Relaxed structures: Fm-3m Ba2MgWO6(100) on P4mm BaTiO3(100)

1 cell of Ba2MgWO6(100) on 2 of BaTiO3(100), with [01-1] along [011]; the film is strained by +0.0% and −1.5% in the plane and +0.9% along its normal. The learned potential PET-MAD placed the film on the substrate, for up to three pairs of terminations. DFT then relaxed up to 6 Å on each side of the interface, with the rest of the substrate held and the rest of the film rigid, and the same atoms of each slab alone.

The interface (20 Ba, 5 Mg, 60 O, 10 Ti and 5 W atoms), relaxed in r2SCAN+rVV10:
100
Lattice="3.9762 4.0379 0 -3.9762 4.0379 0 0 0 51.2" pbc="T T F"
O -1.995 6.006 6.509
O 1.981 6.006 6.509
Ba 0.01 0.02 6.554
Ba 0.01 4.058 6.554
O -0.008 1.98 8.419
Ti -1.972 2.074 8.402
Ti 2.004 2.074 8.402
O -1.99 3.969 8.412
O 1.986 3.969 8.412
O -0.008 6.018 8.419
O -1.99 6.01 10.449
O 1.986 6.01 10.449
Ba 0.004 0.014 10.459
Ba 0.004 4.052 10.459
O 0 1.974 12.419
Ti -1.988 2.087 12.419
Ti 1.988 2.087 12.419
O -1.988 3.953 12.419
O 1.988 3.953 12.419
O 0 6.012 12.419
Ba 0 0.013 14.408
Ba 0 4.051 14.408
O -1.988 6.012 14.408
O 1.988 6.012 14.408
O 0 1.974 16.396
Ti -1.988 2.087 16.396
Ti 1.988 2.087 16.396
O -1.988 3.953 16.396
O 1.988 3.953 16.396
O 0 6.012 16.396
Ba 0 0.013 18.384
Ba 0 4.051 18.384
O -1.988 6.012 18.384
O 1.988 6.012 18.384
Ti -2.035 2.091 20.333
O 0.021 1.97 20.377
Ti 1.936 2.099 20.41
O -1.975 3.935 20.373
O 2 3.958 20.378
O 0.045 6.008 20.375
O -1.972 6.006 22.328
Ba 3.962 4.05 22.369
Ba -0.016 4.051 22.37
O 2 6.016 22.396
Ti -2.027 2.078 24.284
O 0.014 1.969 24.373
Ti 1.944 2.089 24.441
O -1.976 3.936 24.374
O 1.999 3.967 24.373
O 0.044 6.006 24.374
O -1.977 6.017 26.281
Ba -0.01 4.036 26.369
Ba -0.002 8.07 26.367
O 1.995 6.026 26.45
O -0.073 2.001 28.411
O -1.989 3.919 28.411
O 1.992 4.113 28.411
Mg -1.987 6.038 28.388
O 0.078 6.034 28.411
W 1.99 6.036 28.417
O 1.991 6.035 30.338
Ba 0.003 4.016 30.438
Ba 0.003 8.055 30.438
O -1.985 6.035 30.543
O 0.074 1.952 32.474
O 1.946 3.926 32.476
O -1.942 4.108 32.476
W -1.985 6.035 32.474
Mg 1.991 6.035 32.475
O -0.068 6.081 32.474
O -1.985 6.036 34.411
Ba 0.002 4.015 34.512
Ba 0.003 8.053 34.511
O 1.991 6.036 34.611
O -0.068 2.043 36.547
O -2.031 3.926 36.549
O 2.035 4.108 36.549
Mg -1.985 6.035 36.548
O 0.074 5.99 36.547
W 1.991 6.035 36.547
O 1.991 6.036 38.484
Ba 0.003 4.015 38.584
Ba 0.002 8.053 38.585
O -1.985 6.036 38.684
O 0.075 1.987 40.616
O 1.982 3.922 40.616
O -1.978 4.108 40.613
W -1.986 6.035 40.622
O -0.069 6.042 40.616
Mg 1.991 6.035 40.565
O -1.986 6.033 42.56
Ba 0.004 4.015 42.705
O 1.993 6.034 42.671
Ba 0.006 8.052 42.706
W 1.993 6.034 44.504
O -0.11 1.997 44.698
O -1.985 3.878 44.669
O 1.993 4.15 44.665
Mg -1.983 6.034 44.668
O 0.118 6.034 44.694

The strained slab of Fm-3m Ba2MgWO6(100) alone (10 Ba, 5 Mg, 30 O and 5 W atoms), relaxed in r2SCAN+rVV10:
50
Lattice="3.9762 4.0379 0 -3.9762 4.0379 0 0 0 32" pbc="T T F"
O -1.992 6.037 6.775
Ba 0.008 4.014 6.955
O 1.993 6.036 6.994
Ba 0.007 8.058 6.955
Mg -1.984 6.036 8.825
O -0.071 2.005 8.933
O -1.991 3.922 8.925
O 1.999 4.112 8.926
O 0.079 6.029 8.93
W 1.992 6.036 8.932
O 1.991 6.037 10.869
Ba 0.004 4.018 10.982
Ba 0.004 8.055 10.983
O -1.984 6.036 11.078
O 0.075 1.953 13.006
O 1.946 3.927 13.007
O -1.941 4.109 13.007
W -1.984 6.036 13.006
Mg 1.992 6.036 13.006
O -0.067 6.082 13.006
O -1.984 6.037 14.943
Ba 0.003 4.017 15.043
Ba 0.004 8.054 15.042
O 1.992 6.037 15.143
O -0.067 2.044 17.079
O -2.03 3.927 17.08
O 2.036 4.109 17.08
Mg -1.984 6.036 17.079
O 0.075 5.991 17.079
W 1.992 6.036 17.079
O 1.992 6.037 19.016
Ba 0.004 4.016 19.115
Ba 0.003 8.055 19.116
O -1.984 6.037 19.215
O 0.076 1.989 21.148
O 1.982 3.924 21.147
O -1.977 4.11 21.145
O -0.069 6.043 21.148
Mg 1.992 6.036 21.096
W -1.985 6.036 21.154
O -1.986 6.035 23.091
Ba 0.005 4.016 23.237
O 1.994 6.035 23.203
Ba 0.007 8.054 23.238
W 1.994 6.035 25.035
O -0.109 1.998 25.229
O -1.984 3.879 25.2
O 1.993 4.152 25.196
Mg -1.982 6.035 25.2
O 0.119 6.035 25.226

The interface (20 Ba, 5 Mg, 60 O, 10 Ti and 5 W atoms), relaxed in r2SCAN+rVV10:
100
Lattice="3.9762 4.0379 0 -3.9762 4.0379 0 0 0 51.84" pbc="T T F"
O 0.096 1.929 6.718
O -1.941 3.887 6.74
O 2.035 3.887 6.74
O 0.096 5.967 6.718
Ti -2.064 2.096 6.851
Ti 1.912 2.096 6.851
Ba -0.019 4.047 8.651
Ba 3.957 4.047 8.651
O -1.966 6.004 8.731
O 2.011 6.004 8.731
O 0.048 1.962 10.718
Ti -2.057 2.101 10.736
Ti 1.919 2.101 10.736
O -1.969 3.935 10.721
O 2.007 3.935 10.721
O 0.048 6 10.718
Ba 0 0.013 12.704
Ba 0 4.051 12.704
O -1.988 6.012 12.704
O 1.988 6.012 12.704
O 0 1.974 14.692
Ti -1.988 2.087 14.692
Ti 1.988 2.087 14.692
O -1.988 3.953 14.692
O 1.988 3.953 14.692
O 0 6.012 14.692
Ba 0 0.013 16.68
Ba 0 4.051 16.68
O -1.988 6.012 16.68
O 1.988 6.012 16.68
O 0 1.974 18.668
Ti -1.988 2.087 18.668
Ti 1.988 2.087 18.668
O -1.988 3.953 18.668
O 1.988 3.953 18.668
O 0 6.012 18.668
O -1.981 6.006 20.63
Ba -0.008 0.012 20.654
Ba -0.006 4.049 20.653
O 1.993 6.016 20.67
Ti -2.025 2.079 22.587
O 0.007 1.969 22.657
Ti 1.944 2.093 22.706
O -1.976 3.929 22.658
O 1.999 3.971 22.657
O 0.048 6.006 22.657
Ba -0.011 4.036 24.647
O -1.977 6.015 24.557
Ba -0.002 8.07 24.645
O 1.994 6.026 24.726
O -0.074 1.997 26.689
O -1.985 3.918 26.69
O 1.988 4.113 26.689
Mg -1.987 6.038 26.658
O 0.078 6.037 26.69
W 1.99 6.036 26.698
O 1.991 6.034 28.617
Ba 0.002 4.016 28.715
Ba 0.003 8.055 28.714
O -1.985 6.035 28.818
W -1.985 6.035 30.749
O -0.068 6.037 30.75
O 0.073 1.994 30.75
O 1.988 3.925 30.75
O -1.983 4.107 30.751
Mg 1.991 6.035 30.756
O -1.985 6.037 32.684
Ba 0.002 4.016 32.785
Ba 0.003 8.053 32.783
O 1.991 6.037 32.884
O -0.068 2.044 34.82
O -2.031 3.926 34.822
O 2.035 4.108 34.821
Mg -1.985 6.036 34.82
O 0.074 5.99 34.82
W 1.991 6.035 34.82
O 1.991 6.037 36.757
Ba 0.003 4.016 36.856
Ba 0.002 8.054 36.858
O -1.985 6.037 36.957
O 0.074 1.952 38.893
O 1.946 3.926 38.894
O -1.942 4.108 38.894
W -1.985 6.035 38.893
Mg 1.991 6.036 38.893
O -0.068 6.082 38.893
O -1.986 6.036 40.817
Ba 0.003 4.017 40.92
Ba 0.004 8.055 40.919
O 1.991 6.035 41.029
O -0.073 2.005 42.97
O -1.993 3.92 42.978
O 1.998 4.111 42.975
O 0.079 6.025 42.97
W 1.991 6.036 42.964
Mg -1.986 6.036 43.078
Ba 0.005 4.016 44.944
O 1.99 6.034 44.902
Ba 0.004 8.054 44.944
O -1.988 6.036 45.131

The strained slab of Fm-3m Ba2MgWO6(100) alone (10 Ba, 5 Mg, 30 O and 5 W atoms), relaxed in r2SCAN+rVV10:
50
Lattice="3.9762 4.0379 0 -3.9762 4.0379 0 0 0 32" pbc="T T F"
O -0.109 1.999 6.77
O -1.984 3.881 6.796
O 1.993 4.155 6.796
Mg -1.984 6.037 6.795
O 0.118 6.037 6.77
W 1.993 6.037 6.964
Ba 0.004 4.018 8.761
O 1.993 6.037 8.792
Ba 0.004 8.056 8.76
O -1.984 6.037 8.905
O 0.075 1.995 10.848
O 1.988 3.926 10.849
W -1.984 6.037 10.845
O -0.067 6.041 10.847
O -1.981 4.111 10.85
Mg 1.992 6.037 10.905
O -1.984 6.038 12.782
Ba 0.003 4.018 12.883
Ba 0.004 8.055 12.882
O 1.992 6.038 12.982
O -0.067 2.046 14.918
O -2.03 3.928 14.919
O 2.036 4.11 14.919
Mg -1.984 6.038 14.918
O 0.075 5.992 14.918
W 1.992 6.037 14.918
O 1.992 6.038 16.855
Ba 0.004 4.017 16.954
Ba 0.003 8.056 16.956
O -1.984 6.038 17.055
O 0.075 1.954 18.991
O 1.946 3.928 18.992
O -1.941 4.11 18.992
W -1.984 6.037 18.991
Mg 1.992 6.038 18.991
O -0.067 6.083 18.991
O -1.986 6.038 20.915
Ba 0.004 4.019 21.018
Ba 0.005 8.057 21.017
O 1.992 6.037 21.127
O -0.072 2.006 23.068
O -1.992 3.922 23.076
O 1.999 4.113 23.073
O 0.08 6.027 23.068
W 1.992 6.038 23.062
Mg -1.985 6.037 23.176
Ba 0.006 4.018 25.042
O 1.991 6.035 25
Ba 0.004 8.056 25.042
O -1.988 6.038 25.229

The interface (20 Ba, 5 Mg, 60 O, 10 Ti and 5 W atoms), relaxed in r2SCAN+rVV10:
100
Lattice="3.9762 4.0379 0 -3.9762 4.0379 0 0 0 51.84" pbc="T T F"
O -1.995 6.006 6.723
O 1.981 6.006 6.723
Ba 0.01 0.02 6.768
Ba 0.01 4.058 6.768
O -0.008 1.98 8.634
Ti -1.972 2.074 8.616
Ti 2.004 2.074 8.616
O -1.99 3.969 8.626
O 1.986 3.969 8.626
O -0.008 6.018 8.634
Ba 0.004 0.014 10.673
Ba 0.004 4.052 10.673
O -1.99 6.01 10.663
O 1.986 6.01 10.663
O 0 1.974 12.634
Ti -1.988 2.087 12.634
Ti 1.988 2.087 12.634
O -1.988 3.953 12.634
O 1.988 3.953 12.634
O 0 6.012 12.634
Ba 0 0.013 14.622
Ba 0 4.051 14.622
O -1.988 6.012 14.622
O 1.988 6.012 14.622
O 0 1.974 16.61
Ti -1.988 2.087 16.61
Ti 1.988 2.087 16.61
O -1.988 3.953 16.61
O 1.988 3.953 16.61
O 0 6.012 16.61
Ba 0 0.013 18.598
Ba 0 4.051 18.598
O -1.988 6.012 18.598
O 1.988 6.012 18.598
O -0.041 1.968 20.577
Ti -1.921 2.092 20.579
Ti 2.055 2.097 20.58
O -1.999 3.945 20.59
O 1.975 3.948 20.599
O -0.042 6.009 20.577
Ba -3.916 4.033 22.596
Ba 0.02 4.034 22.605
O -2.022 6.016 22.569
O 1.955 6.025 22.568
O -0.085 2.004 24.424
O -0.085 6.04 24.424
Ti -1.835 1.924 24.515
Ti -1.836 6.12 24.516
O 1.958 4.019 24.64
O -2.044 4.018 24.719
O 1.886 1.922 26.512
O 1.886 6.115 26.513
W -2.119 4.019 26.718
Mg 1.827 4.019 26.727
O -0.002 8.057 26.85
O -0.242 4.019 26.881
O -2.123 4.019 28.634
Ba -0.131 2 28.697
Ba -0.131 6.038 28.698
O 1.865 4.019 28.816
O 1.863 2.091 30.735
O 1.857 5.947 30.734
Mg -2.117 4.019 30.758
O -0.055 4.016 30.764
W 1.861 4.019 30.753
O 3.775 4.022 30.769
O 1.861 4.02 32.684
Ba -0.128 1.999 32.784
Ba -0.129 6.037 32.785
O -2.116 4.02 32.884
O 1.815 1.909 34.822
W -2.116 4.019 34.821
Mg 1.86 4.019 34.821
O -0.199 4.065 34.82
O 1.904 6.129 34.822
O -0.057 8.011 34.821
O -2.116 4.02 36.758
Ba -0.129 1.999 36.858
Ba -0.128 6.037 36.857
O 1.86 4.02 36.957
O 1.904 2.091 38.895
Mg -2.116 4.019 38.894
O -0.057 3.973 38.894
W 1.86 4.019 38.893
O 3.777 4.065 38.893
O 1.815 5.947 38.895
O 1.859 4.019 40.817
Ba -0.127 2 40.92
Ba -0.128 6.038 40.92
O -2.116 4.018 41.03
O 1.852 1.903 42.978
W -2.116 4.019 42.965
O -0.204 4.026 42.971
O 3.924 4.008 42.971
O 1.867 6.132 42.975
Mg 1.86 4.019 43.078
Ba -0.127 2 44.945
O -2.117 4.017 44.902
Ba -0.126 6.037 44.945
O 1.857 4.019 45.132
